Relaxed structures from a DFT study of a Si dangling bond (backed by two Si and one O) near the interface of HfO2/SiO2 on Si(001) (model 2)

They can include metastable forms and reference structures, such as a clean host or a free molecule. Learned potentials proposed many of the starting structures, and made any amorphous part.

A periodic cell (H7Hf66O260Si244, charge +1), relaxed in HSE06:
577
Lattice="10.8885 10.8885 0 -10.8885 10.8885 0 -0.2638 -0.329 39.0348" pbc="T T T"
O -2.935 7.98 0.214
O 7.954 7.98 0.214
O 2.732 8.072 0.282
O 2.731 18.96 0.282
O -8.216 13.463 0.373
O 2.673 13.464 0.371
Si 1.647 6.894 0.609
Si -1.87 9.173 0.565
Si 9.019 9.173 0.565
Si -3.53 12.513 0.65
Si 7.358 12.513 0.649
Si 1.647 17.782 0.608
Si -1.916 3.437 0.737
Si -4.053 6.88 0.677
Si 6.835 6.88 0.677
Si -7.048 9.189 0.745
Si 3.841 9.189 0.745
Si -9.308 12.312 0.736
Si 1.58 12.313 0.735
Si -1.916 14.326 0.737
Si -7.137 14.6 0.811
Si 3.752 14.6 0.81
Si -0.116 8.023 1.746
Si -0.116 18.91 1.746
Si -2.865 5.239 1.915
Si -5.42 13.404 1.866
Si 5.468 13.404 1.865
Si -2.865 16.127 1.915
Si -0.115 2.529 1.963
Si -8.22 10.726 2.044
Si 2.67 10.726 2.043
Si -2.798 10.755 2.049
Si 8.09 10.755 2.049
Si -0.115 13.418 1.962
Si 2.617 5.311 2.075
Si -5.525 8.03 2.083
Si 5.364 8.03 2.083
Si 2.617 16.199 2.074
Si -1.428 6.633 3.199
Si -1.428 17.522 3.199
Si 1.205 3.94 3.342
Si 1.214 9.342 3.261
Si -6.795 12.085 3.311
Si 4.093 12.086 3.31
Si -4.196 14.806 3.323
Si 1.205 14.829 3.342
Si 6.692 14.806 3.323
Si 1.213 20.228 3.261
Si 4.02 6.629 3.405
Si -4.194 9.43 3.398
Si 6.694 9.43 3.398
Si -1.369 12.034 3.388
Si 9.518 12.034 3.388
Si 4.02 17.516 3.404
Si -2.777 7.998 4.625
Si -8.224 13.459 4.629
Si 2.664 13.459 4.629
Si -2.777 18.886 4.625
Si -0.13 5.31 4.677
Si 2.598 8.011 4.658
Si -0.048 10.676 4.727
Si -2.792 13.441 4.657
Si 8.095 13.441 4.657
Si -5.526 16.138 4.727
Si 5.362 16.138 4.727
Si -0.13 16.198 4.677
Si 2.599 18.899 4.659
Si -0.049 21.563 4.726
Si -5.543 10.75 4.762
Si 5.344 10.75 4.762
Si -1.465 3.926 6.032
Si -4.143 6.641 6.012
Si 1.26 6.647 6.026
Si -1.442 9.335 6.046
Si -6.931 9.359 6.046
Si 3.956 9.361 6.046
Si -9.563 12.077 6.01
Si 1.326 12.08 6.013
Si -1.463 14.813 6.033
Si -4.143 17.53 6.013
Si 1.261 17.533 6.026
Si -1.444 20.222 6.049
Si -4.148 12.108 6.055
Si 6.738 12.11 6.055
Si -6.903 14.797 6.06
Si 3.985 14.798 6.061
Si -0.061 2.553 7.351
Si -2.813 5.286 7.397
Si 2.622 5.292 7.39
Si -5.536 7.987 7.367
Si -0.083 7.988 7.407
Si 5.348 7.986 7.366
Si -8.255 10.728 7.415
Si -2.804 10.72 7.39
Si 2.631 10.726 7.418
Si 8.079 10.719 7.39
Si -0.062 13.442 7.356
Si -5.509 13.458 7.412
Si 5.376 13.458 7.415
Si -2.814 16.172 7.396
Si 2.622 16.179 7.394
Si -0.083 18.872 7.408
Si 1.271 3.92 8.733
Si -4.17 9.339 8.727
Si 6.709 9.341 8.727
Si -6.868 12.079 8.74
Si -1.43 12.091 8.726
Si 4.015 12.083 8.743
Si 9.454 12.094 8.72
Si 1.274 14.807 8.74
Si -1.452 6.635 8.752
Si 3.989 6.645 8.758
Si 1.264 9.357 8.767
Si -4.159 14.829 8.778
Si 6.727 14.833 8.777
Si -1.45 17.517 8.753
Si 3.994 17.531 8.757
Si 1.268 20.242 8.762
Si -2.748 2.594 10.107
Si -0.101 5.27 10.095
Si -2.814 7.99 10.109
Si 2.634 8.011 10.136
Si -5.513 10.707 10.077
Si -0.133 10.694 10.1
Si 5.356 10.697 10.081
Si -8.221 13.462 10.065
Si -2.748 13.477 10.11
Si 2.66 13.456 10.08
Si -0.11 16.147 10.105
Si -5.54 16.178 10.127
Si 5.352 16.182 10.134
Si -2.826 18.868 10.1
Si 2.643 18.904 10.135
Si -0.132 21.584 10.088
Si -9.623 12.082 11.334
Si 1.228 6.631 11.45
Si -4.121 12.067 11.377
Si 1.262 12.079 11.355
Si 6.748 12.08 11.362
Si 1.244 17.511 11.442
Si -1.419 3.962 11.537
Si -4.16 6.645 11.492
Si -1.492 9.345 11.503
Si -6.85 9.375 11.483
Si 4.01 9.38 11.494
Si -6.875 14.792 11.478
Si 4.013 14.794 11.48
Si -4.168 17.528 11.489
Si -1.5 20.233 11.482
Si -1.414 14.827 11.551
Si -8.268 10.807 12.715
Si -5.438 13.391 12.75
Si 0.046 2.552 12.769
Si 2.602 5.279 12.779
Si 7.995 10.723 12.81
Si -2.856 10.751 12.834
Si 2.578 10.777 12.752
Si 0.02 13.403 12.805
Si 5.44 13.387 12.761
Si 2.6 16.162 12.794
Si -0.18 18.816 12.834
Si -2.833 5.309 12.92
Si -5.463 8.043 12.87
Si -0.148 7.951 12.851
Si 5.4 8.029 12.854
Si -2.849 16.175 12.906
Si -1.464 1.287 14.033
Si -9.518 9.306 14.011
Si 3.993 6.628 14.095
Si 1.258 9.366 14.084
Si -6.906 12.145 14.082
Si -1.398 12.074 14.112
Si 3.961 12.14 14.079
Si 4.017 17.506 14.09
Si 1.383 3.854 14.226
Si -4.158 14.701 14.233
Si 1.376 14.729 14.225
Si 6.726 14.717 14.224
Si -4.22 9.486 14.314
Si 6.63 9.476 14.307
Si -1.553 17.556 14.346
Si -1.539 6.7 14.354
Si -0.401 21.269 14.955
Si -5.927 15.788 15.306
Si 4.958 15.777 15.318
Si -0.341 4.941 15.372
Si -8.044 8.138 15.404
Si 2.793 8.174 15.37
Si -0.237 10.543 15.432
Si -7.492 14.003 15.419
Si 3.388 13.997 15.421
Si -0.342 15.809 15.378
Si -6.004 10.545 15.536
Si 4.856 10.548 15.54
Si -2.508 13.549 15.545
Si -2.538 2.7 15.57
Si 8.234 8.422 15.662
Si -2.605 8.469 15.695
O -1.455 3.863 15.895
O -7.02 9.304 15.897
O 3.863 9.298 15.895
O -1.465 14.752 15.901
O -1.359 20.353 15.862
O -1.353 9.472 15.999
O 2.064 7.482 16.643
H 0.416 11.179 16.609
H 5.267 5.25 16.721
O 0.457 5.343 16.707
H 5.271 16.135 16.73
O 0.448 16.242 16.707
O 2.057 18.379 16.654
O -2.84 12.785 16.939
O 8.057 12.784 16.943
O -5.835 11.295 16.976
O 5.05 11.296 16.978
O -7.096 13.594 16.983
O 3.789 13.596 16.987
O -3.326 8.33 17.171
O 7.603 8.342 17.171
Si 1.184 6.48 17.535
Si 1.175 17.369 17.545
Si -6.24 12.573 17.907
Si 4.642 12.572 17.909
O 0.006 7.336 18.219
O 0 18.233 18.223
Si -3.278 12.348 18.443
Si 7.606 12.352 18.45
O 2.142 5.638 18.535
O -3.319 10.712 18.497
O 7.571 10.716 18.489
O 2.137 16.527 18.537
Si -3.315 9.101 18.61
Si 7.58 9.107 18.616
O -4.804 12.954 18.589
O 6.084 12.958 18.584
O -6.996 7.431 19.071
O 3.893 7.435 19.071
O -7.299 12.376 19.142
O 3.591 12.379 19.148
O -2.002 8.602 19.419
O -6.746 9.962 19.389
O 4.155 9.967 19.392
O -1.992 19.511 19.421
O -2.24 2.029 19.548
O -4.577 8.542 19.488
O 6.316 8.538 19.476
O -2.239 12.917 19.546
Si -0.555 7.893 19.616
Si -0.554 18.785 19.627
Si 3.075 6.192 19.718
Si 3.073 17.079 19.721
Si -6.148 8.549 19.871
Si 4.744 8.55 19.871
Si -7.264 11.214 20.238
Si 3.625 11.215 20.242
O 4.184 5.177 20.261
O 0.567 8.772 20.3
O 4.18 16.061 20.262
O 0.572 19.662 20.302
O -0.426 3.805 20.571
O -0.941 6.595 20.573
O -0.427 14.696 20.572
O -0.947 17.488 20.578
Si -1.241 2.403 20.817
O -4.107 5.794 20.788
Si -1.242 13.291 20.813
O -4.103 16.685 20.793
O 2.02 6.572 20.913
O -8.674 10.777 20.948
O 2.215 10.773 20.948
O 2.017 17.46 20.914
O -0.16 1.156 21.001
O -0.158 12.047 21.003
Si -5.473 16.005 21.306
Si 5.415 16.003 21.306
O -6.654 8.379 21.418
O 4.243 8.38 21.418
O -6.309 11.558 21.477
O 4.577 11.561 21.482
Hf -2.631 6.7 21.723
Hf 1.947 8.51 21.735
O -3.908 10.463 21.736
O 6.977 10.461 21.733
O -5.328 14.456 21.689
O 5.562 14.454 21.689
Hf -2.631 17.584 21.738
Hf 1.951 19.399 21.741
Hf 0.244 5.24 21.838
Hf 0.245 16.125 21.841
Si -9.878 11.437 21.929
Si 1.01 11.436 21.928
O -2.119 2.449 22.184
O -2.118 13.34 22.182
O -1.794 8.643 22.253
O -1.793 19.532 22.252
Si -5.207 11.097 22.523
Si 5.682 11.098 22.524
O -4.072 7.951 22.652
O 6.819 7.953 22.656
Si -3.199 9.352 22.69
Si 7.692 9.354 22.689
O -10.215 10.022 22.698
O 0.671 10.021 22.697
O -1.679 5.44 22.822
O -5.812 5.76 22.811
O 5.078 5.762 22.812
O -1.675 16.324 22.832
O -9.227 12.472 22.934
O 1.665 12.468 22.935
O 0.572 7.366 22.983
O 0.573 18.255 22.985
O 0 3.703 23.065
O 2.025 5.028 23.137
O 0.003 14.586 23.064
O 2.025 15.916 23.139
O -7.967 8.185 23.533
O 2.921 8.185 23.528
O -4.823 12.368 23.461
O 6.069 12.369 23.461
Hf -5.966 7.72 23.648
Hf 4.921 7.721 23.648
Hf -5.478 14.406 23.627
Hf 5.411 14.407 23.627
O -5.511 9.97 23.677
O 5.38 9.972 23.68
Hf -1.766 3.329 23.932
Hf -1.765 14.214 23.93
Hf 1.62 3.194 24.133
Hf -0.515 8.866 24.051
O -2.782 10.043 24.09
O 8.112 10.049 24.085
Hf 1.621 14.079 24.133
Hf -0.514 19.756 24.053
O -3.685 3.982 24.276
O -7.208 13.697 24.324
O 3.682 13.696 24.324
O -3.685 14.869 24.276
Hf 1.958 6.567 24.482
Hf 1.958 17.454 24.485
O -1.935 7.726 24.987
O -1.936 18.617 24.986
O -0.124 2.415 25.216
O 3.817 6.554 25.192
Hf -4.197 11.277 25.235
Hf 6.693 11.278 25.235
O -0.123 13.302 25.216
O 3.817 17.441 25.193
O -4.743 7.512 25.298
O 6.145 7.512 25.299
O -2.615 12.746 25.271
O 8.274 12.747 25.273
O 0.648 5.227 25.364
O 0.068 10.25 25.439
O 0.647 16.115 25.364
O 0.07 21.139 25.44
O 0.653 7.826 25.618
O 0.653 18.715 25.619
O -1.792 4.482 25.913
O -5.666 15.259 25.861
O 5.223 15.259 25.862
O -1.792 15.369 25.914
Hf -0.916 6.34 26.134
O -5.058 12.852 26.122
O 5.831 12.851 26.122
Hf -0.918 17.228 26.133
O 2.05 3.342 26.15
O 2.051 14.23 26.15
Hf -1.075 0.835 26.3
Hf -1.075 11.722 26.3
Hf -3.712 3.599 26.401
Hf -6.961 13.631 26.426
Hf 3.928 13.631 26.426
Hf -3.712 14.487 26.4
Hf -3.38 8.557 26.452
Hf 7.506 8.556 26.454
O -5.169 10.039 26.452
O 5.721 10.04 26.453
O -2.668 10.484 26.548
O 8.222 10.483 26.546
Hf -5.719 6.287 26.775
Hf 5.169 6.287 26.775
Hf 0.227 3.707 27.032
Hf 0.227 14.595 27.032
O -7.79 8.787 27.239
O 3.099 8.788 27.239
Hf -9.685 9.424 27.185
Hf 1.203 9.424 27.184
O -7.539 11.861 27.27
O 3.35 11.861 27.27
O -4.045 5.225 27.538
O -1.919 7.551 27.488
O -4.046 16.113 27.538
O -1.92 18.439 27.488
O -1.15 2.324 27.69
O -1.15 13.212 27.69
O -4.61 7.766 27.845
O 6.277 7.766 27.846
O 0.07 0.06 27.896
O -0.191 5.538 27.871
O 0.07 10.948 27.895
O -0.192 16.426 27.87
Hf -6.394 10.119 28.141
Hf 4.495 10.119 28.142
O 3.83 6.198 28.267
O -3.658 13.678 28.305
O 7.231 13.678 28.305
O -7.011 14.385 28.331
O 3.878 14.385 28.332
O 3.831 17.086 28.267
O 1.117 2.718 28.538
O 0.746 7.995 28.482
O 1.117 13.606 28.538
O 0.746 18.883 28.483
O -4.422 10.114 29.083
O 6.467 10.114 29.084
O -8.572 10.029 29.208
O 2.317 10.029 29.208
Hf -7.989 12.777 29.183
Hf 2.9 12.777 29.183
Hf -0.965 7.108 29.308
Hf 2.721 7.717 29.288
Hf -0.965 17.996 29.308
Hf 2.721 18.605 29.288
O -6.277 11.721 29.438
O 4.612 11.721 29.439
Hf -0.373 1.376 29.459
Hf -3.719 4.484 29.529
Hf -0.373 12.264 29.459
Hf -3.719 15.372 29.528
O -6.425 8.609 29.648
O 4.463 8.61 29.649
Hf -4.28 12.154 29.582
Hf 6.608 12.154 29.582
O -2.271 11.649 29.659
O 8.617 11.649 29.659
O -2.014 5.432 29.766
O -2.014 16.32 29.765
Hf -4.479 8.127 29.882
Hf 6.409 8.126 29.883
Hf 4.134 4.781 30.023
O -4.951 6.025 29.997
O 5.937 6.025 29.997
Hf 4.134 15.669 30.023
O -2.341 8.418 30.085
O -2.341 19.306 30.085
O -5.234 14.083 30.27
O 5.655 14.083 30.271
O 2.72 6.042 30.54
O -9.38 12.134 30.499
O 1.509 12.134 30.499
O 2.72 16.931 30.54
O 2.901 3.271 30.817
O -0.385 10.481 30.816
O 10.504 10.481 30.816
O 2.901 14.16 30.818
O -0.39 2.839 31.048
O -0.164 6.423 31.015
O -0.391 13.727 31.048
O -0.164 17.311 31.015
O 1.809 8.223 31.105
O 1.809 19.111 31.105
Hf -9.256 10.191 31.201
Hf 1.633 10.191 31.201
Hf -2.363 10.308 31.261
Hf 8.525 10.308 31.261
O -3.039 3.79 31.372
O -3.039 14.678 31.371
O -3.882 11.988 31.519
O 7.006 11.988 31.519
Hf -1.191 4.703 31.586
Hf -1.191 15.591 31.586
O -4.108 9.176 31.684
O 6.781 9.176 31.685
Hf 1.385 2.722 32.031
Hf 1.384 13.61 32.031
O -7.516 10.384 32.085
O 3.373 10.384 32.085
O -5.935 15.639 32.146
O 4.954 15.639 32.146
Hf 1.548 6.523 32.269
Hf -4.748 13.758 32.324
Hf 6.141 13.758 32.325
Hf 1.548 17.411 32.269
O 0.799 4.574 32.496
O 0.799 15.463 32.495
O -5.526 7.433 32.636
O 5.363 7.433 32.635
O -9.748 11.64 32.926
O 1.141 11.64 32.926
O -6.211 12.512 32.882
O 4.678 12.512 32.882
Si -4.709 8.743 33.14
Si 6.18 8.743 33.141
Si -6.148 6.01 33.178
Si 4.741 6.01 33.178
O -2.032 10.337 33.234
O 8.857 10.337 33.234
O -1.879 5.359 33.3
Si -6.696 11.04 33.295
Si 4.193 11.04 33.295
O -1.879 16.247 33.3
O 3.175 6.227 33.38
O 3.175 17.115 33.38
O 0.575 7.588 33.616
O 0.575 18.477 33.615
O -5.571 9.96 33.757
O 5.317 9.96 33.758
O -3.492 8.435 34.172
O 7.396 8.435 34.173
O -4.327 14.211 34.189
O 6.562 14.21 34.19
O 1.594 2.625 34.404
Si -9.209 11.821 34.443
Si 1.679 11.821 34.442
O 1.594 13.513 34.403
O -5.276 5.76 34.504
O 5.612 5.76 34.504
Si -2.341 9.532 34.603
Si 8.547 9.532 34.603
O -7.723 11.249 34.576
O 3.166 11.249 34.576
Si -1.646 5.138 34.868
Si -1.646 16.027 34.868
O -0.694 3.813 35.03
O -0.694 14.702 35.029
Si 0.029 7.638 35.113
Si 0.029 18.526 35.113
Si -4.49 4.539 35.211
O -0.981 8.9 35.235
Si -4.49 15.427 35.211
O -0.981 19.789 35.235
Si 0.805 3.567 35.548
O -0.862 6.36 35.543
Si 0.804 14.455 35.548
O -0.862 17.249 35.542
O -10.125 11.291 35.649
O 0.763 11.291 35.649
O -3.012 4.968 35.701
O -3.012 15.857 35.701
O 1.631 4.903 35.787
O -2.983 10.395 35.835
O 7.906 10.395 35.835
O 1.631 15.791 35.787
O 1.322 7.542 36.128
O 1.322 18.43 36.128
O -5.401 15.144 36.515
O 5.488 15.144 36.515
Si 1.927 6.171 36.764
Si 1.927 17.06 36.763
O 0.738 2.661 36.883
O 0.737 13.55 36.883
Si 0.239 1.123 37.011
O 3.544 6.179 36.958
Si 0.239 12.012 37.01
O 3.544 17.067 36.957
O -1.358 1.071 37.118
O -1.358 11.96 37.118
Si -2.537 10.863 37.308
Si 8.352 10.863 37.308
Si 4.687 5.185 37.557
Si 4.688 16.074 37.556
O -3.761 11.563 38.135
O 7.127 11.563 38.135
O 1.147 5.888 38.174
O -1.904 9.64 38.191
O 8.984 9.64 38.191
O 1.148 16.776 38.174
O -10.022 11.342 38.334
O 0.867 11.342 38.333
H -1.804 3.498 38.389
O -5.128 6.062 38.392
O 5.76 6.061 38.393
H -1.805 14.386 38.389
O 3.953 4.116 38.495
O 3.954 15.005 38.495
H -6.686 9.453 38.571
H 4.204 9.452 38.571
